Relaxed structures: SnCuCr4Se8

In SnCuCr4Se8, one Se atom in 16 (next to 3 Cr and 1 Cu) was replaced by Cl or Te. All runs used one cell of 28 atoms, in which the atoms and the lattice relaxed.

SnCuCr4Se8 (I-4m2), spin-polarized, relaxed in PBEsol:
{"group": "I-4m2", "cell": {"a": 7.452, "c": 10.542}, "sites": [["Cr", "8i", 0, 0.2594, 0.3704], ["Cu", "2a", 0, 0, 0], ["Se", "8i", 0, 0.2137, 0.6067], ["Se", "8i", 0, 0.2666, 0.1334], ["Sn", "2d", 0, 0.5, 0.75]]}

SnCuCr4Se8 (I-4m2), spin-polarized, relaxed in r2SCAN:
{"group": "I-4m2", "cell": {"a": 7.569, "c": 10.691}, "sites": [["Cr", "8i", 0, 0.2602, 0.37], ["Cu", "2a", 0, 0, 0], ["Se", "8i", 0, 0.2166, 0.6088], ["Se", "8i", 0, 0.2665, 0.133], ["Sn", "2d", 0, 0.5, 0.75]]}

Cl substituting for Se (next to 3 Cr and 1 Cu) in SnCuCr4Se8 (I-4m2), 1 in 16, spin-polarized, relaxed in PBEsol:
28
Lattice="-5.2711 -5.2711 0 -5.3212 5.3212 -0.0697 -0.0698 0.0698 -10.6031" pbc="T T T"
Se -6.533 -0.983 -9.508
Se -4.288 1.262 -9.508
Cr -4.028 -1.244 -9.272
Cr -6.791 1.52 -9.348
Se -3.977 -3.76 -9.221
Se -1.511 -1.294 -9.221
Sn -2.664 2.664 -7.993
Cl -6.819 1.548 -6.873
Se -3.913 -1.359 -6.755
Cr -3.973 -3.869 -6.706
Cr -1.403 -1.298 -6.706
Se -4.21 4.21 -6.528
Se -1.138 1.138 -6.415
Cu -5.022 -0.249 -5.014
Se -9.465 1.197 -4.263
Se -6.468 4.194 -4.263
Cr -3.975 3.975 -4.007
Se -6.731 -1.396 -3.891
Cr -1.37 1.37 -3.923
Se -3.875 1.46 -3.891
Sn -2.66 -2.611 -2.625
Se -3.931 3.931 -1.489
Cr -6.695 -1.322 -1.392
Cr -3.949 1.423 -1.392
Se -1.443 1.443 -1.418
Se -4.201 -1.07 -1.152
Se -6.447 1.176 -1.178
Cu -0.029 0.029 -0.026

Cl substituting for Se (next to 3 Cr and 1 Cu) in SnCuCr4Se8 (I-4m2), 1 in 16, spin-polarized, relaxed in r2SCAN:
28
Lattice="-5.3505 -5.3505 0 -5.4041 5.4041 -0.064 -0.0643 0.0643 -10.7493" pbc="T T T"
Se -6.635 -1.025 -9.616
Se -4.325 1.285 -9.616
Cr -6.883 1.533 -9.464
Se -4.023 -3.827 -9.352
Cr -4.074 -1.276 -9.392
Se -1.523 -1.327 -9.352
Sn -2.721 2.721 -8.095
Cl -6.914 1.564 -6.947
Cr -4.034 -3.918 -6.799
Se -3.975 -1.375 -6.838
Cr -1.432 -1.316 -6.799
Se -4.272 4.272 -6.631
Se -1.173 1.173 -6.533
Cu -5.09 -0.261 -5.072
Se -9.597 1.239 -4.293
Se -6.59 4.247 -4.293
Cr -4.034 4.034 -4.054
Se -6.829 -1.409 -3.952
Cr -1.401 1.401 -3.98
Se -3.941 1.478 -3.952
Sn -2.692 -2.658 -2.661
Se -3.988 3.988 -1.501
Cr -6.793 -1.349 -1.417
Cr -4.002 1.442 -1.417
Se -1.459 1.459 -1.437
Se -4.24 -1.11 -1.189
Se -6.556 1.206 -1.204
Cu -0.023 0.023 -0.029

Te substituting for Se (next to 3 Cr and 1 Cu) in SnCuCr4Se8 (I-4m2), 1 in 16, spin-polarized, relaxed in PBEsol:
28
Lattice="-5.301 -5.301 0 -5.2834 5.2834 0.0259 0.0259 -0.0259 -10.591" pbc="T T T"
Cu -5.25 5.25 -10.557
Se -6.392 -1.165 -9.471
Se -4.136 1.091 -9.471
Cr -6.636 1.335 -9.291
Cr -3.895 -1.406 -9.217
Se -9.143 1.371 -9.154
Se -6.672 3.842 -9.154
Sn -2.68 2.68 -7.965
Cr -3.99 -3.94 -6.671
Se -3.845 -1.456 -6.707
Cr -1.361 -1.311 -6.671
Te -6.619 1.318 -6.636
Se -1.182 1.182 -6.422
Se -4.167 4.167 -6.388
Cu -5.151 -0.15 -5.152
Se -4.178 -4.183 -4.17
Se -1.118 -1.123 -4.17
Cr -1.361 1.361 -3.898
Cr -3.907 3.907 -3.897
Se -6.698 -1.456 -3.841
Se -3.845 1.397 -3.841
Sn -2.671 -2.63 -2.684
Cr -6.663 -1.394 -1.357
Cr -3.907 1.362 -1.357
Se -1.402 1.402 -1.395
Se -3.866 3.866 -1.392
Se -6.421 1.12 -1.184
Se -4.163 -1.138 -1.119

Te substituting for Se (next to 3 Cr and 1 Cu) in SnCuCr4Se8 (I-4m2), 1 in 16, spin-polarized, relaxed in r2SCAN:
28
Lattice="-5.3852 -5.3852 0 -5.3686 5.3686 0.0165 0.0165 -0.0165 -10.7422" pbc="T T T"
Cu -5.348 5.348 -10.72
Se -6.516 -1.183 -9.59
Se -4.202 1.131 -9.59
Cr -6.758 1.373 -9.423
Cr -3.961 -1.424 -9.348
Se -9.303 1.404 -9.299
Se -6.789 3.917 -9.299
Sn -2.722 2.722 -8.09
Cr -4.052 -3.995 -6.771
Se -3.914 -1.472 -6.801
Cr -1.391 -1.333 -6.771
Te -6.73 1.344 -6.729
Se -1.222 1.222 -6.538
Se -4.22 4.22 -6.512
Cu -5.24 -0.145 -5.234
Se -4.234 -4.231 -4.206
Se -1.154 -1.151 -4.206
Cr -1.392 1.392 -3.952
Cr -3.969 3.969 -3.955
Se -6.806 -1.474 -3.904
Se -3.911 1.421 -3.904
Sn -2.711 -2.674 -2.72
Cr -6.776 -1.417 -1.386
Cr -3.968 1.39 -1.386
Se -1.428 1.428 -1.413
Se -3.931 3.931 -1.414
Se -4.214 -1.172 -1.161
Se -6.543 1.158 -1.227
